Relaxed point defects in TbYAs2 (P4/mmm)

Each is one defect in a periodic cell, named by the atoms that it adds and removes. Nearby atoms may have rearranged, and its site needn't be the most stable one. Unless it was free, the lattice is the bulk crystal's, which may come from another functional.

One interstitial H atom (As4HTb2Y2), relaxed in r2SCAN+rVV10 with the lattice free:
9
Lattice="-4.1424 -4.089 -0.0355 -4.1424 4.089 0.0355 0 4.0387 -5.7788" pbc="T T T"
Tb -8.277 3.989 -5.706
Tb -4.207 3.989 -5.706
As -2.1 6.007 -5.725
H -6.242 4.772 -4.848
Y -6.242 1.947 -2.896
As -4.177 -0.089 -2.841
Y -2.1 1.956 -2.801
As -4.164 4 -2.806
As -2.1 -1.975 -0.035
